Relaxed structures from a DFT study of Ta at the (10-11)[1-210] symmetric tilt grain boundary in hcp Ru

They can include metastable forms and reference structures, such as a clean host or a free molecule. Learned potentials proposed many of the starting structures, and made any amorphous part.

A slab (Ru139Ta), relaxed in r2SCAN with the first 20 atoms held:
140
Lattice="6.7603 -4.8633 0 6.7603 4.8633 0 0 0 39.89" pbc="T T F"
Ru 7.432 -4.081 17.035
Ru 3.376 0.782 17.035
Ru 6.08 0.782 17.035
Ru 8.784 0.782 17.035
Ru 11.488 0.782 17.035
Ru 6.08 -2.662 18.92
Ru 8.784 -2.662 18.92
Ru 2.024 -0.418 18.92
Ru 4.728 -0.418 18.92
Ru 7.432 -0.418 18.92
Ru 10.136 -0.418 18.92
Ru 12.84 -0.418 18.92
Ru 4.728 2.201 18.92
Ru 7.432 2.201 18.92
Ru 10.136 2.201 18.92
Ru 7.432 -4.086 20.806
Ru 3.376 0.777 20.806
Ru 6.08 0.777 20.806
Ru 8.784 0.777 20.806
Ru 11.488 0.777 20.806
Ru 2.024 -0.716 6.502
Ru 4.728 -0.716 6.502
Ru 7.432 -0.716 6.502
Ru 10.136 -0.716 6.502
Ru 6.08 4.147 6.502
Ru 4.727 -3.373 6.782
Ru 7.431 -3.373 6.782
Ru 3.375 1.49 6.782
Ru 6.079 1.49 6.782
Ru 8.783 1.49 6.782
Ru 3.374 -1.839 8.438
Ru 6.079 -1.839 8.438
Ru 8.783 -1.839 8.438
Ru 4.727 3.025 8.438
Ru 7.431 3.025 8.438
Ru 2.022 0.398 8.763
Ru 4.726 0.398 8.763
Ru 7.43 0.398 8.763
Ru 10.134 0.398 8.763
Ru 12.838 0.398 8.763
Ru 4.727 -2.983 10.514
Ru 7.431 -2.983 10.514
Ru 3.375 1.88 10.514
Ru 6.079 1.88 10.514
Ru 8.783 1.88 10.514
Ru 3.376 -0.739 10.853
Ru 6.08 -0.739 10.853
Ru 8.784 -0.739 10.853
Ru 11.488 -0.739 10.853
Ru 7.432 4.124 10.853
Ru 6.08 -4.107 12.552
Ru 2.023 0.756 12.552
Ru 4.728 0.756 12.552
Ru 7.432 0.756 12.552
Ru 10.136 0.756 12.552
Ru 4.727 -1.864 12.903
Ru 7.432 -1.864 12.903
Ru 10.136 -1.864 12.903
Ru 6.079 2.999 12.903
Ru 8.783 2.999 12.903
Ru 0.671 -0.38 14.625
Ru 3.375 -0.38 14.625
Ru 6.08 -0.38 14.625
Ru 8.784 -0.38 14.625
Ru 11.488 -0.38 14.625
Ru 6.08 -2.996 14.941
Ru 8.784 -2.996 14.941
Ru 4.728 1.867 14.941
Ru 7.432 1.867 14.941
Ru 10.136 1.867 14.941
Ru 4.727 -1.507 16.641
Ru 7.431 -1.507 16.641
Ru 10.136 -1.507 16.641
Ru 6.079 3.356 16.642
Ru 8.783 3.356 16.641
Ru 4.727 -1.509 21.199
Ru 7.432 -1.508 21.199
Ru 10.136 -1.509 21.199
Ru 6.08 3.354 21.197
Ru 8.783 3.354 21.198
Ru 6.08 -2.999 22.895
Ru 8.785 -2.999 22.895
Ru 4.729 1.864 22.897
Ru 7.432 1.864 22.897
Ru 10.136 1.864 22.897
Ru 0.672 -0.382 23.219
Ru 3.377 -0.382 23.218
Ru 6.08 -0.382 23.218
Ru 8.783 -0.382 23.218
Ru 11.487 -0.382 23.218
Ru 4.729 -1.869 24.942
Ru 7.432 -1.87 24.942
Ru 10.135 -1.869 24.942
Ru 6.079 2.994 24.938
Ru 8.784 2.994 24.939
Ru 6.082 -4.112 25.281
Ru 2.021 0.751 25.281
Ru 4.727 0.752 25.284
Ru 7.431 0.751 25.283
Ru 10.136 0.752 25.284
Ru 3.374 -0.74 26.989
Ru 6.078 -0.74 26.989
Ru 8.786 -0.74 26.989
Ru 11.489 -0.74 26.989
Ru 7.432 4.126 26.994
Ru 4.724 -2.986 27.339
Ru 7.432 -2.986 27.339
Ru 3.379 1.877 27.339
Ru 6.081 1.877 27.334
Ru 8.782 1.877 27.334
Ru 2.026 0.386 29.041
Ru 4.73 0.373 29.04
Ru 7.432 0.379 29.046
Ru 10.134 0.373 29.04
Ru 12.837 0.386 29.041
Ru 3.38 -1.869 29.378
Ru 6.08 -1.852 29.381
Ru 8.783 -1.852 29.381
Ru 4.722 2.994 29.378
Ru 7.431 2.998 29.389
Ru 4.737 -3.344 31.138
Ru 3.363 1.519 31.138
Ru 6.078 1.509 31.123
Ru 8.782 1.509 31.123
Ru 7.431 -3.365 31.152
Ru 2.045 -0.723 31.434
Ru 4.723 -0.715 31.445
Ru 10.139 -0.714 31.445
Ru 6.057 4.14 31.433
Ru 7.432 -0.742 31.459
Ru 3.353 -2.229 33.123
Ru 6.06 -2.229 33.111
Ru 8.802 -2.23 33.113
Ru 4.75 2.635 33.122
Ru 7.431 2.587 33.108
Ru 3.386 0.418 33.404
Ru 6.082 0.407 33.4
Ru 8.782 0.407 33.399
Ru 11.479 0.418 33.405
Ta 0.673 0.311 33.522

A slab (Ru139Ta), relaxed in r2SCAN with the first 20 atoms held:
140
Lattice="6.7603 -4.8633 0 6.7603 4.8633 0 0 0 39.89" pbc="T T F"
Ru 7.432 -4.081 17.035
Ru 3.376 0.782 17.035
Ru 6.08 0.782 17.035
Ru 8.784 0.782 17.035
Ru 11.488 0.782 17.035
Ru 6.08 -2.662 18.92
Ru 8.784 -2.662 18.92
Ru 2.024 -0.418 18.92
Ru 4.728 -0.418 18.92
Ru 7.432 -0.418 18.92
Ru 10.136 -0.418 18.92
Ru 12.84 -0.418 18.92
Ru 4.728 2.201 18.92
Ru 7.432 2.201 18.92
Ru 10.136 2.201 18.92
Ru 7.432 -4.086 20.806
Ru 3.376 0.777 20.806
Ru 6.08 0.777 20.806
Ru 8.784 0.777 20.806
Ru 11.488 0.777 20.806
Ru 2.023 -0.718 6.504
Ru 4.727 -0.718 6.504
Ru 7.431 -0.718 6.504
Ru 10.135 -0.718 6.504
Ru 6.079 4.146 6.504
Ru 4.726 -3.375 6.784
Ru 7.43 -3.375 6.784
Ru 3.374 1.488 6.784
Ru 6.078 1.488 6.784
Ru 8.782 1.488 6.784
Ru 3.374 -1.84 8.44
Ru 6.078 -1.84 8.44
Ru 8.782 -1.84 8.44
Ru 4.726 3.023 8.44
Ru 7.43 3.023 8.44
Ru 2.021 0.397 8.765
Ru 4.725 0.397 8.765
Ru 7.429 0.397 8.765
Ru 10.133 0.397 8.765
Ru 12.837 0.397 8.765
Ru 4.726 -2.985 10.516
Ru 7.43 -2.985 10.516
Ru 3.374 1.879 10.515
Ru 6.078 1.879 10.515
Ru 8.782 1.879 10.516
Ru 3.375 -0.741 10.855
Ru 6.079 -0.741 10.854
Ru 8.783 -0.741 10.855
Ru 11.487 -0.741 10.855
Ru 7.431 4.122 10.855
Ru 6.079 -4.108 12.553
Ru 2.023 0.755 12.553
Ru 4.727 0.755 12.553
Ru 7.431 0.755 12.553
Ru 10.135 0.755 12.553
Ru 4.727 -1.865 12.904
Ru 7.431 -1.865 12.904
Ru 10.135 -1.865 12.904
Ru 6.079 2.998 12.904
Ru 8.783 2.998 12.904
Ru 0.671 -0.38 14.626
Ru 3.375 -0.38 14.626
Ru 6.079 -0.38 14.626
Ru 8.783 -0.38 14.626
Ru 11.487 -0.38 14.626
Ru 6.079 -2.996 14.942
Ru 8.784 -2.997 14.942
Ru 4.727 1.867 14.942
Ru 7.432 1.867 14.942
Ru 10.135 1.867 14.942
Ru 4.727 -1.507 16.642
Ru 7.431 -1.507 16.642
Ru 10.135 -1.508 16.642
Ru 6.079 3.356 16.642
Ru 8.783 3.356 16.642
Ru 4.727 -1.509 21.198
Ru 7.432 -1.509 21.198
Ru 10.136 -1.509 21.197
Ru 6.079 3.354 21.198
Ru 8.783 3.354 21.197
Ru 6.08 -2.998 22.897
Ru 8.785 -2.999 22.896
Ru 4.728 1.864 22.896
Ru 7.432 1.864 22.896
Ru 10.135 1.864 22.896
Ru 0.671 -0.382 23.217
Ru 3.375 -0.383 23.218
Ru 6.08 -0.382 23.217
Ru 8.784 -0.383 23.218
Ru 11.488 -0.382 23.217
Ru 4.729 -1.87 24.938
Ru 7.431 -1.87 24.938
Ru 10.135 -1.868 24.94
Ru 6.079 2.995 24.938
Ru 8.784 2.995 24.94
Ru 6.079 -4.112 25.282
Ru 2.023 0.753 25.283
Ru 4.726 0.75 25.284
Ru 7.432 0.75 25.284
Ru 10.136 0.753 25.283
Ru 3.373 -0.739 26.994
Ru 6.079 -0.741 26.99
Ru 8.786 -0.738 26.994
Ru 11.487 -0.743 26.987
Ru 7.432 4.121 26.988
Ru 4.727 -2.986 27.335
Ru 7.432 -2.987 27.335
Ru 3.376 1.877 27.333
Ru 6.079 1.877 27.333
Ru 8.782 1.877 27.333
Ru 2.027 0.385 29.041
Ru 4.732 0.383 29.031
Ru 7.427 0.384 29.031
Ru 10.132 0.385 29.04
Ru 12.839 0.376 29.046
Ru 3.38 -1.861 29.384
Ru 6.079 -1.864 29.384
Ru 8.778 -1.861 29.385
Ru 4.724 2.999 29.38
Ru 7.433 2.998 29.38
Ru 4.739 -3.359 31.12
Ru 7.418 -3.36 31.119
Ru 3.373 1.525 31.129
Ru 6.078 1.512 31.123
Ru 8.784 1.524 31.128
Ru 2.029 -0.721 31.449
Ru 4.716 -0.728 31.447
Ru 7.441 -0.728 31.446
Ru 10.129 -0.721 31.449
Ru 6.079 4.157 31.447
Ru 3.341 -2.278 33.122
Ru 8.815 -2.277 33.122
Ru 4.727 2.629 33.101
Ru 7.431 2.628 33.101
Ta 6.079 -2.144 33.235
Ru 0.647 0.392 33.418
Ru 3.403 0.38 33.4
Ru 8.757 0.38 33.4
Ru 11.513 0.392 33.419
Ru 6.079 0.453 33.414
